Relaxed structures from a DFT study of these cases:
- MoO2Cl2 adsorbed on a full inhibitor layer of pyridine (bound by pyridine → C5H4N* + H*; 3.8 per nm²) on bare C54-TiSi2(001)
- the reaction MoO2Cl2 → MoOCl2* + O* at a full inhibitor layer of pyridine (bound by pyridine → C5H4N* + H*; 3.8 per nm²) on bare C54-TiSi2(001)
- the reaction MoO2Cl2 → MoO2Cl2* (between the inhibitors) at a full inhibitor layer of pyridine (bound by pyridine → C5H4N* + H*; 3.8 per nm²) on bare C54-TiSi2(001)
- the reaction [C5H4N]* + MoO2Cl2 → Cl* + [C5H4N]MoO2Cl* at a full inhibitor layer of pyridine (bound by pyridine → C5H4N* + H*; 3.8 per nm²) on bare C54-TiSi2(001)
- MoO2Cl2 adsorbed on a full inhibitor layer of pyridine (bound by pyridine → C5H4N* + H*; 3.8 per nm²), less one molecule per cell, on bare C54-TiSi2(001)
- the reaction MoO2Cl2 → MoO2Cl* + Cl* at a full inhibitor layer of pyridine (bound by pyridine → C5H4N* + H*; 3.8 per nm²), less one molecule per cell, on bare C54-TiSi2(001)

They can include metastable forms and reference structures, such as a clean host or a free molecule. Learned potentials proposed many of the starting structures, and made any amorphous part.

A slab (C30Cl2H30MoN6O2Si64Ti32), relaxed in r2SCAN+rVV10 with the first 48 atoms held:
167
Lattice="12.5473 0 0 -1.763 12.492 0 0 0 27.5" pbc="T T F"
Si 4.962 0.254 6
Ti 2.242 0.781 6
Si 12.07 1.307 6
Si 9.447 1.816 6
Ti 6.727 2.342 6
Si 4.008 2.869 6
Si 1.384 3.377 6
Ti 11.212 3.904 6
Si 8.493 4.43 6
Si 5.869 4.939 6
Ti 3.15 5.465 6
Si 0.43 5.992 6
Si 10.354 6.5 6
Ti 7.634 7.027 6
Si 4.915 7.553 6
Si 2.292 8.062 6
Ti -0.428 8.588 6
Si 9.4 9.115 6
Si 6.776 9.623 6
Ti 4.057 10.15 6
Si 1.338 10.676 6
Si -1.286 11.184 6
Ti 8.542 11.711 6
Si 5.822 12.238 6
Ti 0 0 8.127
Si 9.828 0.527 8.127
Si 7.204 1.035 8.127
Ti 4.485 1.562 8.127
Si 1.765 2.088 8.127
Si 11.689 2.596 8.127
Ti 8.97 3.123 8.127
Si 6.25 3.65 8.127
Si 3.627 4.158 8.127
Ti 0.907 4.684 8.127
Si 10.735 5.211 8.127
Si 8.112 5.719 8.127
Ti 5.392 6.246 8.127
Si 2.673 6.773 8.127
Si 0.049 7.281 8.127
Ti 9.877 7.808 8.127
Si 7.158 8.334 8.127
Si 4.534 8.842 8.127
Ti 1.815 9.369 8.127
Si -0.905 9.896 8.127
Si 9.019 10.404 8.127
Ti 6.299 10.931 8.127
Si 3.58 11.457 8.127
Si 0.956 11.965 8.127
Si 3.554 0.512 10.23
Si 5.395 2.565 10.247
Si 4.495 5.216 10.232
Si 1.822 5.736 10.231
Ti -0.854 6.178 10.238
Si 9.118 6.661 10.178
Si 6.157 7.375 10.234
Si 0.855 8.341 10.223
Si 0.922 1.024 10.253
Si 8.047 2.07 10.266
Ti 2.682 3.142 10.307
Si -0.019 3.631 10.285
Si 9.897 4.105 10.275
Si 10.769 8.818 10.347
Ti 8.122 9.316 10.274
Si 5.387 9.912 10.31
Si 2.739 10.439 10.285
Ti 0.021 10.926 10.295
Si 9.89 11.428 10.254
Si 7.195 11.926 10.297
Ti 6.266 0.029 10.35
Ti 10.763 1.545 10.374
Ti 7.173 4.7 10.377
Ti 3.547 7.859 10.363
Si 7.794 7.266 11.93
Si 3.321 1.741 12.221
Si 11.448 0.132 12.328
Ti 4.964 3.888 12.318
Si 4.043 6.325 12.314
Si 11.424 7.482 12.29
Si 7.856 10.707 12.332
Ti 8.601 0.729 12.444
Ti 0.597 2.306 12.443
Si 7.796 3.224 12.379
Si -0.293 4.847 12.379
Ti 9.414 5.395 12.396
Ti 1.385 7.029 12.36
Si 0.521 9.562 12.366
Si 4.856 11.095 12.411
Si -0.297 12.33 12.402
Si 2.287 4.595 12.5
Ti 10.467 10.175 12.476
Ti 2.222 11.741 12.499
Si 5.93 1.5 12.605
Si 10.476 3.022 12.575
Ti 5.81 8.604 12.589
Si 3.042 9.23 12.605
Si 6.837 5.406 13.203
H 4.678 7.247 13.402
H 6.865 9.986 13.366
H 5.753 11.919 13.473
H -0.521 9.952 13.555
H 0.65 11.78 13.604
C 10.35 7.511 13.834
H 6.005 4.147 13.884
N 9.946 8.8 14.1
C 2.382 3.841 14.236
C 10.316 2.311 14.336
N 1.552 2.751 14.347
C 5.612 0.925 14.402
N 9.477 1.224 14.386
N 1.907 7.515 14.395
C 2.794 8.556 14.397
N 2.887 12.451 14.479
H 10.54 5.495 14.59
N 6.406 7.839 14.597
C 6.547 6.49 14.756
C 10.181 6.507 14.797
H 3.787 5.128 15.215
C 3.152 4.254 15.321
C 9.487 9.092 15.325
H 11.572 3.646 15.441
H 0.868 1.195 15.534
C 1.509 2.069 15.506
H 6.931 2.219 15.478
C 10.903 2.794 15.506
H 0.755 6.187 15.471
H 6.259 9.688 15.498
H 9.214 10.127 15.502
H 6.87 12.226 15.541
C 9.284 0.602 15.565
C 6.161 1.459 15.566
C 1.455 7.012 15.554
C 3.236 9.077 15.608
H 3.927 9.91 15.599
C 6.306 8.62 15.686
H 1.621 11.341 15.683
C 2.428 12.066 15.685
C 6.471 5.935 16.035
H 6.553 4.858 16.139
C 9.685 6.82 16.054
C 9.378 8.146 16.334
O -1.314 11.637 16.281
C 3.088 3.558 16.521
C 2.256 2.444 16.609
C 9.854 1.037 16.746
C 10.672 2.167 16.721
C 5.719 1.027 16.808
H 9.568 6.049 16.807
C 1.844 7.518 16.781
C 2.752 8.571 16.808
C 4.704 0.073 16.868
C 6.241 8.121 16.972
C 6.296 6.743 17.149
H 9.038 8.461 17.309
H 3.681 3.875 17.372
H 2.177 1.864 17.519
H 11.142 2.525 17.629
H 9.668 0.492 17.662
H 6.143 1.438 17.717
H 1.43 7.106 17.691
H 6.157 8.803 17.808
H 3.063 9.003 17.752
H 2.533 12.222 17.811
Mo 10.837 11.285 17.903
H 6.231 6.31 18.141
O 9.247 10.699 18.104
Cl -0.148 9.835 18.768
Cl 0.387 0.622 19.262

A slab (C30Cl2H30MoN6O2Si64Ti32), relaxed in r2SCAN+rVV10 with the first 48 atoms held:
167
Lattice="12.5473 0 0 -1.763 12.492 0 0 0 27.5" pbc="T T F"
Si 4.962 0.254 6
Ti 2.242 0.781 6
Si 12.07 1.307 6
Si 9.447 1.816 6
Ti 6.727 2.342 6
Si 4.008 2.869 6
Si 1.384 3.377 6
Ti 11.212 3.904 6
Si 8.493 4.43 6
Si 5.869 4.939 6
Ti 3.15 5.465 6
Si 0.43 5.992 6
Si 10.354 6.5 6
Ti 7.634 7.027 6
Si 4.915 7.553 6
Si 2.292 8.062 6
Ti -0.428 8.588 6
Si 9.4 9.115 6
Si 6.776 9.623 6
Ti 4.057 10.15 6
Si 1.338 10.676 6
Si -1.286 11.184 6
Ti 8.542 11.711 6
Si 5.822 12.238 6
Ti 0 0 8.127
Si 9.828 0.527 8.127
Si 7.204 1.035 8.127
Ti 4.485 1.562 8.127
Si 1.765 2.088 8.127
Si 11.689 2.596 8.127
Ti 8.97 3.123 8.127
Si 6.25 3.65 8.127
Si 3.627 4.158 8.127
Ti 0.907 4.684 8.127
Si 10.735 5.211 8.127
Si 8.112 5.719 8.127
Ti 5.392 6.246 8.127
Si 2.673 6.773 8.127
Si 0.049 7.281 8.127
Ti 9.877 7.808 8.127
Si 7.158 8.334 8.127
Si 4.534 8.842 8.127
Ti 1.815 9.369 8.127
Si -0.905 9.896 8.127
Si 9.019 10.404 8.127
Ti 6.299 10.931 8.127
Si 3.58 11.457 8.127
Si 0.956 11.965 8.127
Si 3.553 0.512 10.23
Si 5.396 2.565 10.248
Si 4.499 5.216 10.23
Si 1.822 5.736 10.227
Ti -0.851 6.177 10.236
Si 9.12 6.661 10.178
Si 6.154 7.378 10.233
Si 0.853 8.346 10.223
Ti 6.265 0.029 10.35
Si 0.919 1.024 10.257
Si 8.045 2.068 10.266
Ti 2.683 3.141 10.304
Si -0.016 3.626 10.282
Si 9.899 4.103 10.271
Ti 8.118 9.317 10.277
Si 5.383 9.915 10.312
Si 2.735 10.442 10.286
Ti 0.019 10.927 10.301
Si 9.888 11.427 10.26
Si 7.195 11.927 10.301
Ti 10.762 1.544 10.372
Ti 7.176 4.698 10.373
Ti 3.543 7.862 10.361
Si 10.764 8.823 10.35
Si 7.789 7.265 11.93
Si 3.315 1.741 12.22
Si 11.447 0.136 12.33
Ti 4.962 3.889 12.318
Si 4.045 6.33 12.306
Si 11.434 7.488 12.28
Si 7.847 10.708 12.339
Si 7.793 3.226 12.376
Si -0.283 4.841 12.367
Ti 9.412 5.393 12.391
Ti 1.392 7.029 12.354
Si 0.508 9.56 12.375
Si 4.851 11.099 12.414
Si -0.313 12.33 12.41
Ti 8.6 0.733 12.452
Ti 0.602 2.312 12.452
Si 2.297 4.598 12.485
Ti 10.451 10.17 12.499
Ti 2.211 11.738 12.5
Si 5.926 1.501 12.604
Si 10.48 3.02 12.568
Ti 5.8 8.604 12.59
Si 3.035 9.235 12.605
Si 6.835 5.408 13.201
H 4.671 7.249 13.402
H 6.857 9.983 13.371
H 5.746 11.924 13.479
H -0.532 9.941 13.574
H 0.636 11.784 13.61
C 10.364 7.472 13.818
H 5.999 4.151 13.88
N 9.907 8.74 14.093
C 2.404 3.862 14.225
C 10.3 2.338 14.338
C 5.587 0.937 14.4
N 9.441 1.268 14.404
N 1.555 2.79 14.361
N 1.914 7.505 14.39
C 2.791 8.555 14.396
H 10.628 5.456 14.544
N 2.877 12.448 14.476
N 6.385 7.835 14.6
C 10.224 6.445 14.763
C 6.536 6.487 14.755
H 3.827 5.154 15.169
C 3.177 4.294 15.299
C 9.395 8.98 15.306
H 11.563 3.68 15.427
C 1.484 2.158 15.546
H 6.85 2.281 15.479
C 10.861 2.856 15.505
H 0.789 6.151 15.464
C 1.483 6.981 15.548
H 6.22 9.68 15.508
H 9.049 9.993 15.479
C 9.171 0.72 15.603
H 0.806 1.313 15.596
C 6.097 1.505 15.566
C 3.236 9.07 15.608
H 3.912 9.914 15.601
H 6.744 12.355 15.595
C 6.273 8.612 15.692
H 1.625 11.318 15.677
O 10.484 11.86 15.718
C 2.407 12.069 15.68
C 6.459 5.927 16.031
C 9.698 6.716 16.017
H 6.551 4.85 16.131
C 9.316 8.018 16.302
C 3.091 3.641 16.521
C 2.228 2.556 16.645
C 10.548 2.311 16.741
C 5.638 1.087 16.806
C 9.683 1.217 16.787
H 9.61 5.931 16.759
C 1.889 7.469 16.776
C 2.78 8.537 16.806
C 4.645 0.109 16.863
C 6.203 8.107 16.975
C 6.27 6.728 17.148
H 8.946 8.301 17.276
H 3.684 3.975 17.366
Mo 10.7 11.618 17.401
H 2.112 2.015 17.573
H 10.989 2.702 17.649
H 9.421 0.741 17.722
H 6.03 1.528 17.716
H 1.496 7.033 17.685
Cl -0.323 9.922 17.701
H 6.109 8.785 17.813
H 3.1 8.958 17.752
H 2.461 12.265 17.802
H 6.204 6.291 18.138
O 0.432 0.513 18.24
Cl 8.821 10.71 18.427

A slab (C30Cl2H30MoN6O2Si64Ti32, net moment 0.9 μB), relaxed in r2SCAN+rVV10 with the first 48 atoms held:
167
Lattice="12.5473 0 0 -1.763 12.492 0 0 0 27.5" pbc="T T F"
Si 4.962 0.254 6
Ti 2.242 0.781 6
Si 12.07 1.307 6
Si 9.447 1.816 6
Ti 6.727 2.342 6
Si 4.008 2.869 6
Si 1.384 3.377 6
Ti 11.212 3.904 6
Si 8.493 4.43 6
Si 5.869 4.939 6
Ti 3.15 5.465 6
Si 0.43 5.992 6
Si 10.354 6.5 6
Ti 7.634 7.027 6
Si 4.915 7.553 6
Si 2.292 8.062 6
Ti -0.428 8.588 6
Si 9.4 9.115 6
Si 6.776 9.623 6
Ti 4.057 10.15 6
Si 1.338 10.676 6
Si -1.286 11.184 6
Ti 8.542 11.711 6
Si 5.822 12.238 6
Ti 0 0 8.127
Si 9.828 0.527 8.127
Si 7.204 1.035 8.127
Ti 4.485 1.562 8.127
Si 1.765 2.088 8.127
Si 11.689 2.596 8.127
Ti 8.97 3.123 8.127
Si 6.25 3.65 8.127
Si 3.627 4.158 8.127
Ti 0.907 4.684 8.127
Si 10.735 5.211 8.127
Si 8.112 5.719 8.127
Ti 5.392 6.246 8.127
Si 2.673 6.773 8.127
Si 0.049 7.281 8.127
Ti 9.877 7.808 8.127
Si 7.158 8.334 8.127
Si 4.534 8.842 8.127
Ti 1.815 9.369 8.127
Si -0.905 9.896 8.127
Si 9.019 10.404 8.127
Ti 6.299 10.931 8.127
Si 3.58 11.457 8.127
Si 0.956 11.965 8.127
Si 3.552 0.512 10.23
Si 4.498 5.214 10.231
Si 1.822 5.737 10.228
Ti -0.852 6.177 10.236
Si 9.12 6.66 10.179
Si 6.155 7.375 10.234
Si 0.854 8.344 10.222
Si 0.92 1.026 10.258
Si 8.043 2.07 10.265
Si 5.395 2.565 10.25
Ti 2.683 3.141 10.305
Si -0.017 3.627 10.286
Si 9.899 4.104 10.275
Si 10.767 8.819 10.349
Ti 8.12 9.317 10.276
Si 5.385 9.915 10.311
Si 2.737 10.442 10.286
Ti 0.019 10.928 10.296
Si 9.888 11.429 10.257
Si 7.194 11.928 10.298
Ti 6.264 0.03 10.35
Ti 10.762 1.546 10.374
Ti 7.175 4.7 10.377
Ti 3.545 7.862 10.36
Si 7.789 7.262 11.928
Si 3.319 1.74 12.221
Si 11.449 0.135 12.329
Ti 4.958 3.889 12.323
Si 4.044 6.333 12.305
Si 11.432 7.48 12.286
Si 7.85 10.709 12.334
Ti 8.597 0.73 12.448
Si 7.796 3.224 12.379
Si -0.29 4.845 12.375
Ti 9.416 5.395 12.398
Ti 1.389 7.031 12.355
Si 0.513 9.562 12.369
Si 4.854 11.1 12.411
Si -0.306 12.327 12.408
Ti 0.603 2.31 12.457
Si 2.284 4.597 12.484
Ti 10.458 10.174 12.482
Ti 2.213 11.739 12.502
Si 5.922 1.497 12.614
Si 10.47 3.014 12.572
Ti 5.807 8.606 12.591
Si 3.037 9.23 12.604
Si 6.837 5.404 13.204
H 4.68 7.247 13.398
H 6.862 9.986 13.369
H 5.747 11.923 13.476
H -0.53 9.94 13.56
H 0.643 11.774 13.604
C 10.351 7.49 13.822
H 6.006 4.143 13.882
N 9.916 8.77 14.076
C 2.406 3.859 14.222
C 10.305 2.314 14.339
C 5.593 0.919 14.411
N 9.463 1.233 14.397
N 1.574 2.776 14.362
N 1.908 7.505 14.393
C 2.788 8.55 14.396
N 2.868 12.444 14.483
H 10.588 5.486 14.592
N 6.397 7.835 14.598
C 6.544 6.487 14.757
C 10.2 6.487 14.79
H 3.83 5.159 15.155
C 3.197 4.288 15.285
C 9.428 9.054 15.289
H 11.561 3.657 15.435
C 1.54 2.12 15.536
H 6.898 2.219 15.497
C 10.881 2.814 15.506
H 0.765 6.166 15.467
H 6.238 9.683 15.502
H 9.114 10.078 15.453
C 9.242 0.638 15.584
H 0.891 1.253 15.593
C 6.13 1.456 15.579
C 1.462 6.994 15.551
C 3.23 9.07 15.607
H 3.913 9.909 15.599
H 6.826 12.264 15.568
C 6.289 8.615 15.687
H 1.597 11.33 15.681
C 2.401 12.058 15.686
O -1.597 11.737 15.929
C 6.468 5.931 16.035
C 9.687 6.797 16.042
H 6.558 4.854 16.138
C 9.337 8.114 16.307
C 3.15 3.613 16.498
C 2.309 2.512 16.621
C 10.62 2.218 16.731
C 5.68 1.022 16.818
C 9.79 1.098 16.767
H 9.591 6.03 16.802
C 1.852 7.497 16.778
C 2.752 8.556 16.806
C 4.666 0.067 16.872
C 6.222 8.115 16.973
C 6.286 6.737 17.15
H 3.759 3.941 17.333
H 8.987 8.434 17.277
H 2.235 1.95 17.542
H 11.079 2.589 17.64
Mo 10.689 11.353 17.586
H 9.585 0.575 17.691
H 6.096 1.435 17.73
H 1.44 7.083 17.688
H 6.137 8.796 17.809
H 3.058 8.99 17.751
H 2.485 12.216 17.81
O 9.147 10.707 17.961
H 6.223 6.304 18.142
Cl -0.117 9.999 18.326
Cl 0.392 0.64 19.009

A slab (C30Cl2H30MoN6O2Si64Ti32), relaxed in r2SCAN+rVV10 with the first 48 atoms held:
167
Lattice="12.5473 0 0 -1.763 12.492 0 0 0 27.5" pbc="T T F"
Si 4.962 0.254 6
Ti 2.242 0.781 6
Si 12.07 1.307 6
Si 9.447 1.816 6
Ti 6.727 2.342 6
Si 4.008 2.869 6
Si 1.384 3.377 6
Ti 11.212 3.904 6
Si 8.493 4.43 6
Si 5.869 4.939 6
Ti 3.15 5.465 6
Si 0.43 5.992 6
Si 10.354 6.5 6
Ti 7.634 7.027 6
Si 4.915 7.553 6
Si 2.292 8.062 6
Ti -0.428 8.588 6
Si 9.4 9.115 6
Si 6.776 9.623 6
Ti 4.057 10.15 6
Si 1.338 10.676 6
Si -1.286 11.184 6
Ti 8.542 11.711 6
Si 5.822 12.238 6
Ti 0 0 8.127
Si 9.828 0.527 8.127
Si 7.204 1.035 8.127
Ti 4.485 1.562 8.127
Si 1.765 2.088 8.127
Si 11.689 2.596 8.127
Ti 8.97 3.123 8.127
Si 6.25 3.65 8.127
Si 3.627 4.158 8.127
Ti 0.907 4.684 8.127
Si 10.735 5.211 8.127
Si 8.112 5.719 8.127
Ti 5.392 6.246 8.127
Si 2.673 6.773 8.127
Si 0.049 7.281 8.127
Ti 9.877 7.808 8.127
Si 7.158 8.334 8.127
Si 4.534 8.842 8.127
Ti 1.815 9.369 8.127
Si -0.905 9.896 8.127
Si 9.019 10.404 8.127
Ti 6.299 10.931 8.127
Si 3.58 11.457 8.127
Si 0.956 11.965 8.127
Si 3.562 0.519 10.218
Si 5.409 2.557 10.239
Si 4.491 5.218 10.215
Si 1.817 5.73 10.223
Ti -0.86 6.166 10.221
Si 9.109 6.69 10.183
Si 6.159 7.395 10.232
Si 0.828 8.321 10.211
Ti 0.053 10.904 10.24
Si 0.934 1.033 10.278
Ti 10.743 1.565 10.318
Si 8.039 2.043 10.258
Ti 2.688 3.148 10.293
Si -0.015 3.617 10.29
Si 9.893 4.111 10.255
Ti 7.163 4.699 10.347
Ti 3.545 7.86 10.35
Ti 8.104 9.344 10.33
Si 5.387 9.911 10.335
Si 2.761 10.431 10.261
Si 9.903 11.358 10.288
Ti 6.26 0.022 10.352
Si 10.76 8.858 10.431
Si 7.218 11.904 10.376
Si 7.782 7.278 11.95
Si 3.244 1.737 12.216
Si 11.431 0.31 12.29
Si 7.776 3.235 12.334
Ti 4.938 3.881 12.287
Si 4.03 6.332 12.287
Ti 1.373 7.026 12.338
Si 11.409 7.396 12.303
Si 0.567 9.565 12.334
Si -0.27 12.23 12.329
Si -0.27 4.842 12.364
Ti 9.416 5.407 12.369
Si 4.864 11.087 12.44
Ti 2.247 11.736 12.439
Ti 8.627 0.743 12.52
Si 10.415 3.033 12.507
Si 2.316 4.625 12.491
Si 5.89 1.493 12.587
Ti 0.583 2.265 12.563
Ti 5.773 8.573 12.631
Si 3.041 9.224 12.602
Si 7.841 10.679 12.565
Ti 10.464 10.269 12.782
Si 6.821 5.373 13.112
H 4.647 7.205 13.415
H 6.721 9.932 13.441
H 0.715 11.678 13.501
H 5.705 11.951 13.514
H -0.365 9.786 13.571
O 12.018 1.083 13.757
H 5.984 4.096 13.803
C 10.313 7.288 13.837
C 10.095 2.575 14.348
C 2.424 3.968 14.256
H 10.326 5.18 14.343
N 10.036 8.552 14.272
C 5.418 0.996 14.383
N 1.591 2.892 14.411
N 1.826 7.543 14.382
C 2.711 8.587 14.397
N 2.787 12.438 14.441
N 9.154 1.581 14.502
O 10.531 11.034 14.51
Mo 9.034 12.073 14.488
C 10.052 6.189 14.665
C 6.554 6.308 14.741
N 6.254 7.632 14.686
H 3.753 5.359 15.203
C 3.102 4.503 15.349
H 11.46 3.876 15.355
H 0.596 6.266 15.433
C 5.689 1.723 15.541
H 6.339 2.583 15.466
C 10.612 3.211 15.472
C 1.293 7.093 15.527
C 1.424 2.355 15.63
C 9.701 8.713 15.56
C 3.063 9.168 15.611
H 3.741 10.012 15.61
H 1.468 11.317 15.569
C 2.198 12.117 15.608
C 8.608 1.391 15.729
H 0.755 1.506 15.704
H 5.707 9.305 15.737
H 7.864 0.617 15.79
C 5.957 8.264 15.831
Cl 7.385 10.926 15.79
H 9.63 9.726 15.918
H 6.821 4.579 15.972
C 6.568 5.633 15.962
C 9.602 6.364 15.963
C 9.476 7.66 16.433
C 2.906 3.963 16.613
H 9.392 5.506 16.589
Cl 11.598 0.209 16.74
C 10.056 2.992 16.722
C 4.238 0.287 16.787
C 5.123 1.362 16.752
C 8.984 2.115 16.838
C 2.05 2.876 16.751
C 1.596 7.656 16.754
C 2.499 8.714 16.796
C 6.28 6.301 17.142
C 5.963 7.65 17.07
H 3.413 4.388 17.473
H 9.193 7.876 17.454
H 10.465 3.483 17.598
H 5.341 1.928 17.651
H 1.861 2.413 17.712
H 1.125 7.274 17.651
H 2.748 9.189 17.739
H 1.968 12.484 17.697
H 8.515 1.906 17.791
H 5.721 8.231 17.95
H 6.306 5.781 18.094

A slab (C30Cl2H30MoN6O2Si64Ti32), relaxed in r2SCAN+rVV10 with the first 48 atoms held:
167
Lattice="12.5473 0 0 -1.763 12.492 0 0 0 27.5" pbc="T T F"
Si 4.962 0.254 6
Ti 2.242 0.781 6
Si 12.07 1.307 6
Si 9.447 1.816 6
Ti 6.727 2.342 6
Si 4.008 2.869 6
Si 1.384 3.377 6
Ti 11.212 3.904 6
Si 8.493 4.43 6
Si 5.869 4.939 6
Ti 3.15 5.465 6
Si 0.43 5.992 6
Si 10.354 6.5 6
Ti 7.634 7.027 6
Si 4.915 7.553 6
Si 2.292 8.062 6
Ti -0.428 8.588 6
Si 9.4 9.115 6
Si 6.776 9.623 6
Ti 4.057 10.15 6
Si 1.338 10.676 6
Si -1.286 11.184 6
Ti 8.542 11.711 6
Si 5.822 12.238 6
Ti 0 0 8.127
Si 9.828 0.527 8.127
Si 7.204 1.035 8.127
Ti 4.485 1.562 8.127
Si 1.765 2.088 8.127
Si 11.689 2.596 8.127
Ti 8.97 3.123 8.127
Si 6.25 3.65 8.127
Si 3.627 4.158 8.127
Ti 0.907 4.684 8.127
Si 10.735 5.211 8.127
Si 8.112 5.719 8.127
Ti 5.392 6.246 8.127
Si 2.673 6.773 8.127
Si 0.049 7.281 8.127
Ti 9.877 7.808 8.127
Si 7.158 8.334 8.127
Si 4.534 8.842 8.127
Ti 1.815 9.369 8.127
Si -0.905 9.896 8.127
Si 9.019 10.404 8.127
Ti 6.299 10.931 8.127
Si 3.58 11.457 8.127
Si 0.956 11.965 8.127
Si 3.567 0.519 10.218
Si 4.495 5.206 10.223
Si 1.832 5.717 10.219
Ti -0.847 6.174 10.207
Si 9.131 6.68 10.171
Si 6.153 7.371 10.209
Si 0.822 8.318 10.205
Ti 0.049 10.905 10.228
Si 0.939 1.036 10.272
Ti 10.778 1.577 10.316
Si 8.055 2.043 10.284
Si 5.423 2.54 10.254
Ti 2.693 3.143 10.302
Si -0.009 3.612 10.284
Si 9.877 4.112 10.264
Ti 3.536 7.837 10.329
Ti 8.091 9.336 10.304
Si 5.363 9.919 10.327
Si 2.755 10.414 10.251
Si 9.892 11.381 10.29
Ti 7.155 4.709 10.354
Si 10.753 8.867 10.441
Si 7.216 11.956 10.437
Ti 4.512 12.482 10.447
Si 7.784 7.251 11.9
Si 3.262 1.739 12.221
Si 11.42 0.302 12.321
Si 7.754 3.266 12.348
Ti 4.977 3.887 12.306
Si -0.221 4.878 12.332
Si 4.033 6.323 12.3
Ti 1.381 7.012 12.331
Si 11.429 7.39 12.297
Si 0.565 9.552 12.302
Si -0.332 12.22 12.313
Ti 9.41 5.428 12.382
Ti 2.168 11.715 12.43
Si 10.559 3.143 12.484
Si 2.322 4.594 12.515
Ti 5.783 8.562 12.531
Si 7.892 10.567 12.468
Si 5.848 1.476 12.636
Ti 0.553 2.223 12.592
Si 3.014 9.18 12.613
Si 4.66 10.912 12.61
Ti 8.733 0.816 12.805
Ti 10.472 10.277 12.805
Si 6.839 5.431 13.217
H 6.526 10.109 13.201
H 4.642 7.237 13.408
H -0.419 9.716 13.514
H 0.67 11.675 13.479
O 11.898 1.043 13.818
C 10.335 7.339 13.816
H 5.97 4.202 13.9
H 4.872 11.203 14.06
N 9.938 8.581 14.219
C 2.405 3.897 14.277
H 10.475 5.254 14.325
O 6.781 12.252 14.259
C 5.404 0.944 14.422
N 1.597 2.799 14.415
C 10.359 2.936 14.374
N 1.767 7.494 14.393
C 2.688 8.503 14.397
Mo 8.739 11.98 14.367
N 2.722 12.428 14.445
N 6.403 7.893 14.545
C 10.109 6.23 14.638
N 9.332 2.115 14.655
C 6.513 6.547 14.744
Cl -1.549 11.207 15.103
H -0.537 4.061 15.165
H 3.717 5.286 15.248
C 11.129 3.477 15.407
C 3.095 4.406 15.375
H 6.273 9.783 15.386
H 0.529 6.239 15.461
C 1.264 7.032 15.546
C 9.457 8.699 15.465
C 5.786 1.564 15.607
C 1.486 2.199 15.614
H 6.468 2.403 15.554
C 6.295 8.718 15.6
C 3.131 9.025 15.609
H 3.855 9.83 15.601
H 1.444 11.256 15.566
C 2.204 12.028 15.617
H 0.839 1.33 15.651
H 9.17 9.685 15.791
C 8.989 1.887 15.936
C 9.605 6.366 15.921
C 6.376 6.032 16.033
H 8.207 1.16 16.089
H 6.427 4.956 16.172
C 9.325 7.646 16.356
H 9.455 5.494 16.545
C 2.965 3.797 16.616
C 2.15 2.673 16.732
C 10.769 3.261 16.724
C 4.363 0.077 16.826
C 5.288 1.116 16.821
C 1.651 7.54 16.774
C 2.607 8.551 16.805
Cl 8.184 11.533 16.75
C 6.185 8.254 16.899
C 9.651 2.478 16.995
C 6.186 6.881 17.115
H 8.961 7.854 17.353
H 11.36 3.686 17.529
H 3.492 4.191 17.478
H 5.6 1.583 17.749
H 2.028 2.158 17.676
H 1.206 7.15 17.68
H 2.932 8.973 17.749
H 6.102 8.968 17.708
H 2.16 12.201 17.745
H 9.342 2.255 18.008
H 6.074 6.479 18.116
